Relaxed structures from a DFT study of these cases:
- a 2-atom Ag cluster on Al(111)
- a single Ag adatom on Al(111)
- a 3-atom Ag cluster on Al(111)
- a 4-atom Ag cluster on Al(111)
- a 5-atom Ag cluster on Al(111)
- a 6-atom Ag cluster on Al(111)

They can include metastable forms and reference structures, such as a clean host or a free molecule. Learned potentials proposed many of the starting structures, and made any amorphous part.

A slab (Ag3Al64), relaxed in r2SCAN+rVV10 with the first 32 atoms held:
67
Lattice="11.284 0 0 5.642 9.7722 0 0 0 25.4" pbc="T T F"
Al 1.41 0.814 2
Al 4.232 0.814 2
Al 7.052 0.814 2
Al 9.874 0.814 2
Al 2.821 3.257 2
Al 5.642 3.257 2
Al 8.463 3.257 2
Al 11.284 3.257 2
Al 4.232 5.7 2
Al 7.052 5.7 2
Al 9.874 5.7 2
Al 12.694 5.7 2
Al 5.642 8.143 2
Al 8.463 8.143 2
Al 11.284 8.143 2
Al 14.105 8.143 2
Al 2.821 1.629 4.303
Al 5.642 1.629 4.303
Al 8.463 1.629 4.303
Al 11.284 1.629 4.303
Al 4.232 4.072 4.303
Al 7.052 4.072 4.303
Al 9.874 4.072 4.303
Al 12.694 4.072 4.303
Al 5.642 6.515 4.303
Al 8.463 6.515 4.303
Al 11.284 6.515 4.303
Al 14.105 6.515 4.303
Al 7.052 8.958 4.303
Al 9.874 8.958 4.303
Al 12.694 8.958 4.303
Al 15.516 8.958 4.303
Al 5.643 0.001 6.581
Al 1.429 2.434 6.589
Al 4.241 2.44 6.575
Al 7.045 2.44 6.575
Al 9.857 2.434 6.588
Al 2.825 4.889 6.613
Al 5.642 4.893 6.578
Al 8.46 4.889 6.612
Al 11.286 4.907 6.589
Al 4.237 7.326 6.578
Al 7.047 7.327 6.577
Al 9.874 7.339 6.575
Al 12.697 7.339 6.575
Al 5.642 9.769 6.612
Al 8.472 9.768 6.575
Al 14.098 9.768 6.575
Al 11.287 3.259 8.764
Al 1.475 0.759 8.909
Al 4.255 0.803 8.891
Al 7.033 0.803 8.891
Al 9.812 0.757 8.91
Al 2.905 3.235 8.911
Al 8.384 3.233 8.911
Al 5.644 3.263 8.888
Al 4.247 5.71 8.911
Al 7.044 5.709 8.908
Al 9.858 5.785 8.909
Al 12.716 5.785 8.911
Al 5.645 8.132 8.907
Al 8.461 8.143 8.884
Al 14.111 8.143 8.888
Al 11.286 8.17 8.891
Ag 11.283 1.637 10.887
Ag 9.88 4.07 10.887
Ag 12.69 4.069 10.889

A slab (Ag3Al64), relaxed in r2SCAN+rVV10 with the first 32 atoms held:
67
Lattice="11.284 0 0 5.642 9.7722 0 0 0 25.4" pbc="T T F"
Al 1.41 0.814 2
Al 4.232 0.814 2
Al 7.052 0.814 2
Al 9.874 0.814 2
Al 2.821 3.257 2
Al 5.642 3.257 2
Al 8.463 3.257 2
Al 11.284 3.257 2
Al 4.232 5.7 2
Al 7.052 5.7 2
Al 9.874 5.7 2
Al 12.694 5.7 2
Al 5.642 8.143 2
Al 8.463 8.143 2
Al 11.284 8.143 2
Al 14.105 8.143 2
Al 2.821 1.629 4.303
Al 5.642 1.629 4.303
Al 8.463 1.629 4.303
Al 11.284 1.629 4.303
Al 4.232 4.072 4.303
Al 7.052 4.072 4.303
Al 9.874 4.072 4.303
Al 12.694 4.072 4.303
Al 5.642 6.515 4.303
Al 8.463 6.515 4.303
Al 11.284 6.515 4.303
Al 14.105 6.515 4.303
Al 7.052 8.958 4.303
Al 9.874 8.958 4.303
Al 12.694 8.958 4.303
Al 15.516 8.958 4.303
Al 1.418 2.437 6.625
Al 4.233 2.444 6.583
Al 7.049 2.437 6.624
Al 9.876 2.442 6.616
Al 2.825 4.885 6.58
Al 5.642 4.885 6.58
Al 8.463 4.896 6.574
Al 11.289 4.896 6.574
Al 4.233 7.325 6.577
Al 7.057 7.332 6.58
Al 9.875 7.336 6.586
Al 12.694 7.332 6.581
Al 5.662 9.771 6.594
Al 8.47 9.771 6.59
Al 11.281 9.771 6.59
Al 14.089 9.77 6.594
Al 9.877 0.729 8.841
Al 4.235 0.82 8.91
Al 2.835 3.269 8.913
Al 5.635 3.269 8.911
Al 8.446 3.328 8.898
Al 11.309 3.33 8.898
Al 4.235 5.702 8.897
Al 7.048 5.715 8.891
Al 9.877 5.728 8.893
Al 12.706 5.715 8.892
Al 5.656 8.118 8.892
Al 8.474 8.136 8.903
Al 11.279 8.137 8.904
Al 14.097 8.118 8.894
Al 1.484 0.788 8.951
Al 6.985 0.788 8.952
Ag 8.477 1.634 10.899
Ag 11.278 1.64 10.898
Ag 9.877 1.955 13.146

A slab (Ag3Al64), relaxed in r2SCAN+rVV10 with the first 32 atoms held:
67
Lattice="11.284 0 0 5.642 9.7722 0 0 0 25.4" pbc="T T F"
Al 1.41 0.814 2
Al 4.232 0.814 2
Al 7.052 0.814 2
Al 9.874 0.814 2
Al 2.821 3.257 2
Al 5.642 3.257 2
Al 8.463 3.257 2
Al 11.284 3.257 2
Al 4.232 5.7 2
Al 7.052 5.7 2
Al 9.874 5.7 2
Al 12.694 5.7 2
Al 5.642 8.143 2
Al 8.463 8.143 2
Al 11.284 8.143 2
Al 14.105 8.143 2
Al 2.821 1.629 4.303
Al 5.642 1.629 4.303
Al 8.463 1.629 4.303
Al 11.284 1.629 4.303
Al 4.232 4.072 4.303
Al 7.052 4.072 4.303
Al 9.874 4.072 4.303
Al 12.694 4.072 4.303
Al 5.642 6.515 4.303
Al 8.463 6.515 4.303
Al 11.284 6.515 4.303
Al 14.105 6.515 4.303
Al 7.052 8.958 4.303
Al 9.874 8.958 4.303
Al 12.694 8.958 4.303
Al 15.516 8.958 4.303
Al 0 0.001 6.603
Al 2.816 0.002 6.592
Al 5.654 0.001 6.58
Al 8.47 0.004 6.592
Al 4.259 2.444 6.579
Al 7.062 2.448 6.594
Al 9.874 2.443 6.603
Al 12.667 2.428 6.583
Al 2.835 4.911 6.579
Al 5.648 4.89 6.634
Al 8.468 4.888 6.589
Al 11.283 4.882 6.593
Al 4.24 7.336 6.594
Al 7.057 7.333 6.589
Al 9.877 7.331 6.585
Al 12.701 7.34 6.58
Al 2.81 3.251 8.734
Al 1.395 0.765 8.946
Al 4.251 0.808 8.885
Al 7.059 0.811 8.906
Al 9.853 0.803 8.917
Al 8.471 3.264 8.921
Al 11.233 3.269 8.946
Al 7.081 5.718 8.914
Al 9.881 5.713 8.904
Al 12.698 5.721 8.885
Al 5.651 8.147 8.921
Al 8.477 8.144 8.904
Al 11.292 8.148 8.893
Al 14.105 8.151 8.906
Al 5.709 3.253 8.958
Al 4.261 5.762 8.958
Ag 1.567 2.534 10.894
Ag 4.058 3.973 10.884
Ag 2.823 3.253 13.132

A slab (Ag3Al64), relaxed in RPBE with the first 32 atoms held:
67
Lattice="11.4993 0 0 5.7497 9.9587 0 0 0 25.8846" pbc="T T F"
Al 1.437 0.83 2.038
Al 4.313 0.83 2.038
Al 7.187 0.83 2.038
Al 10.062 0.83 2.038
Al 2.875 3.319 2.038
Al 5.75 3.319 2.038
Al 8.624 3.319 2.038
Al 11.499 3.319 2.038
Al 4.313 5.809 2.038
Al 7.187 5.809 2.038
Al 10.062 5.809 2.038
Al 12.936 5.809 2.038
Al 5.75 8.298 2.038
Al 8.625 8.298 2.038
Al 11.499 8.298 2.038
Al 14.374 8.298 2.038
Al 2.875 1.66 4.385
Al 5.75 1.66 4.385
Al 8.625 1.66 4.385
Al 11.499 1.66 4.385
Al 4.313 4.15 4.385
Al 7.187 4.15 4.385
Al 10.062 4.15 4.385
Al 12.936 4.15 4.385
Al 5.75 6.639 4.385
Al 8.625 6.639 4.385
Al 11.499 6.639 4.385
Al 14.374 6.639 4.385
Al 7.187 9.129 4.385
Al 10.062 9.129 4.385
Al 12.936 9.129 4.385
Al 15.812 9.129 4.385
Al 4.314 2.491 6.672
Al 7.185 2.491 6.672
Al 10.072 2.501 6.71
Al 12.926 2.501 6.71
Al 5.75 4.977 6.672
Al 8.628 4.981 6.674
Al 11.499 4.986 6.693
Al 14.371 4.981 6.674
Al 7.202 7.473 6.71
Al 10.067 7.466 6.693
Al 12.931 7.466 6.692
Al 15.796 7.473 6.71
Al 8.629 9.944 6.71
Al 14.369 9.944 6.71
Al 11.499 9.955 6.674
Al 0 0 6.753
Al 4.34 0.838 9.019
Al 7.159 0.837 9.019
Al 1.531 0.884 9.033
Al 9.969 0.882 9.032
Al 2.895 3.34 9.019
Al 5.75 3.32 9.011
Al 8.604 3.34 9.019
Al 4.305 5.782 9.02
Al 7.194 5.782 9.019
Al 10.061 5.809 9.034
Al 12.937 5.809 9.034
Al 5.749 8.192 9.032
Al 11.499 8.3 9.034
Al 11.499 3.419 9.109
Al 8.711 8.249 9.109
Al 14.287 8.249 9.108
Ag 11.498 1.676 11.129
Ag 7.2 9.119 11.129
Ag 15.796 9.119 11.13

A slab (Ag3Al64), relaxed in PBEsol with the first 32 atoms held:
67
Lattice="11.3542 0 0 5.6771 9.833 0 0 0 25.558" pbc="T T F"
Al 1.419 0.819 2.012
Al 4.258 0.819 2.012
Al 7.096 0.819 2.012
Al 9.935 0.819 2.012
Al 2.838 3.277 2.012
Al 5.677 3.277 2.012
Al 8.516 3.277 2.012
Al 11.354 3.277 2.012
Al 4.258 5.735 2.012
Al 7.096 5.735 2.012
Al 9.935 5.735 2.012
Al 12.773 5.735 2.012
Al 5.677 8.194 2.012
Al 8.516 8.194 2.012
Al 11.354 8.194 2.012
Al 14.193 8.194 2.012
Al 2.838 1.639 4.33
Al 5.677 1.639 4.33
Al 8.516 1.639 4.33
Al 11.354 1.639 4.33
Al 4.258 4.097 4.33
Al 7.096 4.097 4.33
Al 9.935 4.097 4.33
Al 12.773 4.097 4.33
Al 5.677 6.556 4.33
Al 8.516 6.556 4.33
Al 11.354 6.556 4.33
Al 14.193 6.556 4.33
Al 7.096 9.014 4.33
Al 9.935 9.014 4.33
Al 12.773 9.014 4.33
Al 15.613 9.014 4.33
Al 4.261 2.46 6.598
Al 7.093 2.46 6.598
Al 9.943 2.477 6.627
Al 12.765 2.477 6.627
Al 5.677 4.913 6.598
Al 8.519 4.918 6.602
Al 11.354 4.926 6.619
Al 14.189 4.918 6.602
Al 7.117 7.373 6.627
Al 9.943 7.37 6.619
Al 12.765 7.37 6.619
Al 15.591 7.373 6.626
Al 8.527 9.816 6.626
Al 11.354 9.829 6.602
Al 14.181 9.816 6.626
Al 0 0 6.659
Al 4.286 0.826 8.924
Al 7.068 0.825 8.924
Al 1.522 0.879 8.892
Al 9.832 0.878 8.891
Al 2.858 3.299 8.924
Al 5.677 3.278 8.912
Al 8.496 3.299 8.924
Al 4.249 5.708 8.924
Al 7.105 5.708 8.924
Al 9.934 5.735 8.936
Al 12.774 5.735 8.936
Al 5.676 8.076 8.891
Al 11.354 8.195 8.936
Al 11.354 3.379 9.002
Al 8.603 8.144 9.002
Al 14.104 8.143 9.002
Ag 11.353 1.61 10.895
Ag 7.07 9.027 10.895
Ag 15.635 9.027 10.896

A slab (Ag3Al64), relaxed in RPBE with the first 32 atoms held:
67
Lattice="11.4993 0 0 5.7497 9.9587 0 0 0 25.8846" pbc="T T F"
Al 1.437 0.83 2.038
Al 4.313 0.83 2.038
Al 7.187 0.83 2.038
Al 10.062 0.83 2.038
Al 2.875 3.319 2.038
Al 5.75 3.319 2.038
Al 8.624 3.319 2.038
Al 11.499 3.319 2.038
Al 4.313 5.809 2.038
Al 7.187 5.809 2.038
Al 10.062 5.809 2.038
Al 12.936 5.809 2.038
Al 5.75 8.298 2.038
Al 8.625 8.298 2.038
Al 11.499 8.298 2.038
Al 14.374 8.298 2.038
Al 2.875 1.66 4.385
Al 5.75 1.66 4.385
Al 8.625 1.66 4.385
Al 11.499 1.66 4.385
Al 4.313 4.15 4.385
Al 7.187 4.15 4.385
Al 10.062 4.15 4.385
Al 12.936 4.15 4.385
Al 5.75 6.639 4.385
Al 8.625 6.639 4.385
Al 11.499 6.639 4.385
Al 14.374 6.639 4.385
Al 7.187 9.129 4.385
Al 10.062 9.129 4.385
Al 12.936 9.129 4.385
Al 15.812 9.129 4.385
Al 0.018 0.002 6.71
Al 2.877 0 6.696
Al 5.747 0 6.696
Al 8.607 0.002 6.71
Al 1.44 2.479 6.739
Al 4.312 2.489 6.683
Al 7.185 2.479 6.738
Al 10.062 2.484 6.735
Al 2.877 4.975 6.68
Al 5.748 4.975 6.68
Al 8.624 4.986 6.675
Al 11.5 4.986 6.675
Al 4.312 7.465 6.678
Al 7.19 7.472 6.679
Al 10.062 7.475 6.686
Al 12.935 7.472 6.679
Al 10.062 0.733 9.012
Al 4.312 0.835 9.046
Al 2.886 3.328 9.047
Al 5.739 3.328 9.046
Al 4.312 5.808 9.026
Al 7.178 5.822 9.02
Al 10.062 5.839 9.021
Al 12.947 5.822 9.02
Al 5.762 8.269 9.024
Al 8.633 8.289 9.039
Al 11.491 8.289 9.039
Al 14.362 8.27 9.025
Al 1.517 0.797 9.117
Al 7.108 0.797 9.117
Al 8.604 3.395 9.05
Al 11.52 3.395 9.051
Ag 8.618 1.673 11.114
Ag 11.506 1.676 11.113
Ag 10.062 1.942 13.453

A slab (Ag3Al64), relaxed in PBEsol with the first 32 atoms held:
67
Lattice="11.3542 0 0 5.6771 9.833 0 0 0 25.558" pbc="T T F"
Al 1.419 0.819 2.012
Al 4.258 0.819 2.012
Al 7.096 0.819 2.012
Al 9.935 0.819 2.012
Al 2.838 3.277 2.012
Al 5.677 3.277 2.012
Al 8.516 3.277 2.012
Al 11.354 3.277 2.012
Al 4.258 5.735 2.012
Al 7.096 5.735 2.012
Al 9.935 5.735 2.012
Al 12.773 5.735 2.012
Al 5.677 8.194 2.012
Al 8.516 8.194 2.012
Al 11.354 8.194 2.012
Al 14.193 8.194 2.012
Al 2.838 1.639 4.33
Al 5.677 1.639 4.33
Al 8.516 1.639 4.33
Al 11.354 1.639 4.33
Al 4.258 4.097 4.33
Al 7.096 4.097 4.33
Al 9.935 4.097 4.33
Al 12.773 4.097 4.33
Al 5.677 6.556 4.33
Al 8.516 6.556 4.33
Al 11.354 6.556 4.33
Al 14.193 6.556 4.33
Al 7.096 9.014 4.33
Al 9.935 9.014 4.33
Al 12.773 9.014 4.33
Al 15.613 9.014 4.33
Al 2.842 -0.001 6.621
Al 5.673 -0.001 6.621
Al 4.258 2.458 6.611
Al 2.84 4.912 6.607
Al 5.675 4.912 6.607
Al 8.514 4.924 6.6
Al 11.356 4.925 6.6
Al 4.258 7.37 6.604
Al 7.099 7.376 6.605
Al 9.935 7.381 6.612
Al 12.771 7.376 6.606
Al 5.699 9.831 6.627
Al 14.171 9.831 6.627
Al 1.423 2.448 6.662
Al 7.092 2.448 6.662
Al 9.935 2.456 6.652
Al 9.935 0.713 8.874
Al 4.258 0.824 8.946
Al 8.496 3.359 8.946
Al 11.374 3.36 8.946
Al 4.258 5.734 8.926
Al 7.086 5.75 8.921
Al 9.935 5.768 8.922
Al 12.784 5.75 8.921
Al 5.69 8.165 8.929
Al 8.524 8.184 8.938
Al 11.345 8.184 8.938
Al 14.18 8.165 8.929
Al 1.5 0.784 9.01
Al 7.015 0.784 9.01
Al 2.846 3.285 8.952
Al 5.669 3.285 8.952
Ag 8.54 1.642 10.895
Ag 11.33 1.644 10.895
Ag 9.935 2.032 13.118

A slab (Ag4Al64), relaxed in r2SCAN+rVV10 with the first 32 atoms held:
68
Lattice="11.284 0 0 5.642 9.7722 0 0 0 25.4" pbc="T T F"
Al 1.41 0.814 2
Al 4.232 0.814 2
Al 7.052 0.814 2
Al 9.874 0.814 2
Al 2.821 3.257 2
Al 5.642 3.257 2
Al 8.463 3.257 2
Al 11.284 3.257 2
Al 4.232 5.7 2
Al 7.052 5.7 2
Al 9.874 5.7 2
Al 12.694 5.7 2
Al 5.642 8.143 2
Al 8.463 8.143 2
Al 11.284 8.143 2
Al 14.105 8.143 2
Al 2.821 1.629 4.303
Al 5.642 1.629 4.303
Al 8.463 1.629 4.303
Al 11.284 1.629 4.303
Al 4.232 4.072 4.303
Al 7.052 4.072 4.303
Al 9.874 4.072 4.303
Al 12.694 4.072 4.303
Al 5.642 6.515 4.303
Al 8.463 6.515 4.303
Al 11.284 6.515 4.303
Al 14.105 6.515 4.303
Al 7.052 8.958 4.303
Al 9.874 8.958 4.303
Al 12.694 8.958 4.303
Al 15.516 8.958 4.303
Al 7.055 2.45 6.571
Al 9.874 2.444 6.608
Al 4.23 2.458 6.6
Al 12.692 2.467 6.603
Al 5.64 4.889 6.577
Al 8.46 4.882 6.57
Al 11.286 4.891 6.578
Al 14.105 4.896 6.585
Al 7.04 7.326 6.599
Al 9.885 7.332 6.597
Al 12.699 7.329 6.589
Al 15.508 7.326 6.585
Al 8.485 9.761 6.604
Al 11.289 9.764 6.598
Al 14.102 9.77 6.578
Al 16.905 9.764 6.603
Al 1.399 0.824 8.786
Al 7.065 0.826 8.892
Al 9.807 0.796 8.92
Al 4.323 0.87 8.887
Al 2.835 3.343 8.943
Al 5.664 3.281 8.897
Al 8.459 3.264 8.902
Al 11.271 3.327 8.921
Al 4.236 5.701 8.897
Al 7.046 5.675 8.894
Al 9.872 5.688 8.888
Al 12.702 5.711 8.896
Al 8.464 8.041 8.886
Al 5.578 8.094 8.944
Al 11.352 8.107 8.945
Al 14.102 8.134 8.899
Ag 2.818 1.634 10.946
Ag 11.285 1.628 10.916
Ag 7.051 8.96 10.946
Ag 9.868 8.966 10.928

A slab (Ag4Al64), relaxed in r2SCAN+rVV10 with the first 32 atoms held:
68
Lattice="11.284 0 0 5.642 9.7722 0 0 0 25.4" pbc="T T F"
Al 1.41 0.814 2
Al 4.232 0.814 2
Al 7.052 0.814 2
Al 9.874 0.814 2
Al 2.821 3.257 2
Al 5.642 3.257 2
Al 8.463 3.257 2
Al 11.284 3.257 2
Al 4.232 5.7 2
Al 7.052 5.7 2
Al 9.874 5.7 2
Al 12.694 5.7 2
Al 5.642 8.143 2
Al 8.463 8.143 2
Al 11.284 8.143 2
Al 14.105 8.143 2
Al 2.821 1.629 4.303
Al 5.642 1.629 4.303
Al 8.463 1.629 4.303
Al 11.284 1.629 4.303
Al 4.232 4.072 4.303
Al 7.052 4.072 4.303
Al 9.874 4.072 4.303
Al 12.694 4.072 4.303
Al 5.642 6.515 4.303
Al 8.463 6.515 4.303
Al 11.284 6.515 4.303
Al 14.105 6.515 4.303
Al 7.052 8.958 4.303
Al 9.874 8.958 4.303
Al 12.694 8.958 4.303
Al 15.516 8.958 4.303
Al 2.822 0.003 6.594
Al 5.653 0.002 6.595
Al 8.469 0.004 6.587
Al 11.279 0.007 6.597
Al 4.25 2.431 6.583
Al 7.069 2.436 6.578
Al 9.877 2.436 6.597
Al 12.671 2.43 6.596
Al 5.652 4.892 6.612
Al 8.464 4.887 6.591
Al 11.287 4.886 6.595
Al 14.104 4.908 6.583
Al 7.053 7.33 6.591
Al 9.878 7.332 6.577
Al 12.701 7.338 6.595
Al 15.518 7.347 6.578
Al 2.804 3.248 8.772
Al 1.391 0.749 8.925
Al 4.252 0.737 8.935
Al 7.077 0.795 8.912
Al 9.861 0.807 8.927
Al 5.722 3.213 8.874
Al 8.479 3.249 8.905
Al 11.218 3.274 8.925
Al 7.112 5.735 8.936
Al 9.869 5.714 8.892
Al 4.233 5.793 8.874
Al 12.638 5.758 8.935
Al 8.472 8.133 8.892
Al 11.286 8.145 8.904
Al 5.642 8.162 8.906
Al 14.1 8.175 8.912
Ag 1.417 2.445 10.918
Ag 4.23 2.442 10.937
Ag 2.819 4.883 10.937
Ag 5.632 4.881 10.928

A slab (Ag4Al64), relaxed in r2SCAN+rVV10 with the first 32 atoms held:
68
Lattice="11.284 0 0 5.642 9.7722 0 0 0 25.4" pbc="T T F"
Al 1.41 0.814 2
Al 4.232 0.814 2
Al 7.052 0.814 2
Al 9.874 0.814 2
Al 2.821 3.257 2
Al 5.642 3.257 2
Al 8.463 3.257 2
Al 11.284 3.257 2
Al 4.232 5.7 2
Al 7.052 5.7 2
Al 9.874 5.7 2
Al 12.694 5.7 2
Al 5.642 8.143 2
Al 8.463 8.143 2
Al 11.284 8.143 2
Al 14.105 8.143 2
Al 2.821 1.629 4.303
Al 5.642 1.629 4.303
Al 8.463 1.629 4.303
Al 11.284 1.629 4.303
Al 4.232 4.072 4.303
Al 7.052 4.072 4.303
Al 9.874 4.072 4.303
Al 12.694 4.072 4.303
Al 5.642 6.515 4.303
Al 8.463 6.515 4.303
Al 11.284 6.515 4.303
Al 14.105 6.515 4.303
Al 7.052 8.958 4.303
Al 9.874 8.958 4.303
Al 12.694 8.958 4.303
Al 15.516 8.958 4.303
Al 0.002 0.001 6.572
Al 2.826 0.001 6.572
Al 5.655 0.018 6.607
Al 8.457 0.017 6.608
Al 1.414 2.447 6.572
Al 4.24 2.448 6.581
Al 9.871 2.448 6.581
Al 7.056 2.451 6.59
Al 2.843 4.889 6.607
Al 5.65 4.885 6.59
Al 8.461 4.885 6.59
Al 11.269 4.889 6.607
Al 4.243 7.316 6.608
Al 7.056 7.325 6.581
Al 9.868 7.315 6.607
Al 12.698 7.331 6.641
Al 1.416 0.818 8.883
Al 4.219 0.837 8.895
Al 9.896 0.838 8.896
Al 2.835 3.236 8.895
Al 11.281 3.236 8.895
Al 5.648 3.261 8.9
Al 8.467 3.262 8.901
Al 12.7 5.602 8.879
Al 7.058 5.702 8.901
Al 5.673 8.152 8.896
Al 8.443 8.152 8.896
Al 11.201 8.197 8.879
Al 14.199 8.198 8.88
Al 7.058 0.896 8.966
Al 4.305 5.665 8.966
Al 9.811 5.665 8.966
Ag 11.269 6.507 10.94
Ag 14.13 6.507 10.939
Ag 12.7 8.984 10.939
Ag 12.7 7.332 13.114

A slab (Ag4Al64), relaxed in r2SCAN+rVV10 with the first 32 atoms held:
68
Lattice="11.284 0 0 5.642 9.7722 0 0 0 25.4" pbc="T T F"
Al 1.41 0.814 2
Al 4.232 0.814 2
Al 7.052 0.814 2
Al 9.874 0.814 2
Al 2.821 3.257 2
Al 5.642 3.257 2
Al 8.463 3.257 2
Al 11.284 3.257 2
Al 4.232 5.7 2
Al 7.052 5.7 2
Al 9.874 5.7 2
Al 12.694 5.7 2
Al 5.642 8.143 2
Al 8.463 8.143 2
Al 11.284 8.143 2
Al 14.105 8.143 2
Al 2.821 1.629 4.303
Al 5.642 1.629 4.303
Al 8.463 1.629 4.303
Al 11.284 1.629 4.303
Al 4.232 4.072 4.303
Al 7.052 4.072 4.303
Al 9.874 4.072 4.303
Al 12.694 4.072 4.303
Al 5.642 6.515 4.303
Al 8.463 6.515 4.303
Al 11.284 6.515 4.303
Al 14.105 6.515 4.303
Al 7.052 8.958 4.303
Al 9.874 8.958 4.303
Al 12.694 8.958 4.303
Al 15.516 8.958 4.303
Al 2.822 0.002 6.583
Al 5.643 0.002 6.583
Al 1.41 2.443 6.631
Al 4.232 2.447 6.578
Al 7.056 2.443 6.63
Al 9.875 2.466 6.618
Al 2.824 4.886 6.578
Al 5.641 4.886 6.577
Al 8.464 4.887 6.583
Al 11.286 4.887 6.584
Al 4.233 7.333 6.63
Al 7.053 7.33 6.583
Al 9.874 7.33 6.587
Al 12.696 7.33 6.583
Al 5.663 9.763 6.618
Al 14.087 9.762 6.617
Al 9.877 0.817 8.792
Al 1.487 0.799 8.949
Al 4.234 0.819 8.899
Al 6.982 0.799 8.948
Al 2.837 3.267 8.908
Al 5.633 3.267 8.905
Al 8.445 3.331 8.947
Al 11.309 3.332 8.95
Al 4.235 5.688 8.905
Al 7.052 5.701 8.895
Al 9.875 5.723 8.899
Al 12.7 5.701 8.899
Al 5.697 8.092 8.947
Al 8.483 8.135 8.898
Al 11.269 8.135 8.899
Al 14.056 8.091 8.948
Ag 8.448 1.641 10.942
Ag 11.304 1.64 10.944
Ag 15.517 8.94 10.942
Ag 9.875 0.815 13.123

A slab (Ag4Al64), relaxed in RPBE with the first 32 atoms held:
68
Lattice="11.4993 0 0 5.7497 9.9587 0 0 0 25.8846" pbc="T T F"
Al 1.437 0.83 2.038
Al 4.313 0.83 2.038
Al 7.187 0.83 2.038
Al 10.062 0.83 2.038
Al 2.875 3.319 2.038
Al 5.75 3.319 2.038
Al 8.624 3.319 2.038
Al 11.499 3.319 2.038
Al 4.313 5.809 2.038
Al 7.187 5.809 2.038
Al 10.062 5.809 2.038
Al 12.936 5.809 2.038
Al 5.75 8.298 2.038
Al 8.625 8.298 2.038
Al 11.499 8.298 2.038
Al 14.374 8.298 2.038
Al 2.875 1.66 4.385
Al 5.75 1.66 4.385
Al 8.625 1.66 4.385
Al 11.499 1.66 4.385
Al 4.313 4.15 4.385
Al 7.187 4.15 4.385
Al 10.062 4.15 4.385
Al 12.936 4.15 4.385
Al 5.75 6.639 4.385
Al 8.625 6.639 4.385
Al 11.499 6.639 4.385
Al 14.374 6.639 4.385
Al 7.187 9.129 4.385
Al 10.062 9.129 4.385
Al 12.936 9.129 4.385
Al 15.812 9.129 4.385
Al 8.623 0 6.679
Al 4.306 2.498 6.712
Al 7.191 2.495 6.67
Al 10.064 2.489 6.722
Al 12.933 2.51 6.723
Al 5.748 4.98 6.67
Al 8.622 4.973 6.67
Al 11.499 4.981 6.679
Al 14.372 4.986 6.682
Al 7.177 7.471 6.712
Al 10.072 7.475 6.71
Al 12.937 7.469 6.691
Al 15.805 7.468 6.683
Al 8.642 9.949 6.727
Al 11.499 9.947 6.71
Al 17.23 9.952 6.722
Al 1.418 0.841 8.957
Al 7.197 0.84 9.018
Al 5.771 3.341 9.016
Al 8.617 3.324 9.034
Al 4.316 5.808 9.01
Al 7.18 5.781 9.016
Al 10.058 5.795 9.018
Al 12.944 5.82 9.026
Al 14.369 8.288 9.026
Al 9.985 0.807 9.074
Al 4.408 0.882 9.056
Al 2.886 3.412 9.096
Al 11.481 3.397 9.075
Al 5.675 8.245 9.096
Al 8.628 8.19 9.056
Al 11.577 8.254 9.104
Ag 11.454 1.684 11.134
Ag 2.877 1.684 11.159
Ag 7.169 9.113 11.16
Ag 10.09 9.114 11.152

A slab (Ag4Al64), relaxed in PBEsol with the first 32 atoms held:
68
Lattice="11.3542 0 0 5.6771 9.833 0 0 0 25.558" pbc="T T F"
Al 1.419 0.819 2.012
Al 4.258 0.819 2.012
Al 7.096 0.819 2.012
Al 9.935 0.819 2.012
Al 2.838 3.277 2.012
Al 5.677 3.277 2.012
Al 8.516 3.277 2.012
Al 11.354 3.277 2.012
Al 4.258 5.735 2.012
Al 7.096 5.735 2.012
Al 9.935 5.735 2.012
Al 12.773 5.735 2.012
Al 5.677 8.194 2.012
Al 8.516 8.194 2.012
Al 11.354 8.194 2.012
Al 14.193 8.194 2.012
Al 2.838 1.639 4.33
Al 5.677 1.639 4.33
Al 8.516 1.639 4.33
Al 11.354 1.639 4.33
Al 4.258 4.097 4.33
Al 7.096 4.097 4.33
Al 9.935 4.097 4.33
Al 12.773 4.097 4.33
Al 5.677 6.556 4.33
Al 8.516 6.556 4.33
Al 11.354 6.556 4.33
Al 14.193 6.556 4.33
Al 7.096 9.014 4.33
Al 9.935 9.014 4.33
Al 12.773 9.014 4.33
Al 15.613 9.014 4.33
Al 8.512 -0.001 6.606
Al 4.253 2.473 6.63
Al 7.101 2.464 6.598
Al 9.936 2.458 6.645
Al 12.77 2.486 6.636
Al 5.676 4.918 6.599
Al 8.512 4.91 6.598
Al 11.354 4.92 6.607
Al 14.191 4.926 6.611
Al 7.081 7.372 6.63
Al 9.948 7.377 6.631
Al 12.774 7.375 6.62
Al 15.603 7.372 6.611
Al 8.539 9.82 6.633
Al 11.36 9.821 6.631
Al 17.006 9.822 6.636
Al 1.409 0.825 8.806
Al 7.107 0.829 8.927
Al 4.359 0.882 8.924
Al 5.698 3.301 8.925
Al 8.511 3.28 8.94
Al 4.26 5.734 8.918
Al 7.087 5.706 8.926
Al 9.931 5.721 8.927
Al 12.779 5.748 8.931
Al 8.512 8.075 8.924
Al 14.185 8.183 8.931
Al 9.859 0.795 8.972
Al 2.849 3.372 8.996
Al 11.338 3.355 8.972
Al 5.6 8.139 8.997
Al 11.426 8.152 9.009
Ag 2.826 1.627 10.94
Ag 11.376 1.624 10.912
Ag 7.102 9.029 10.941
Ag 9.905 9.032 10.927
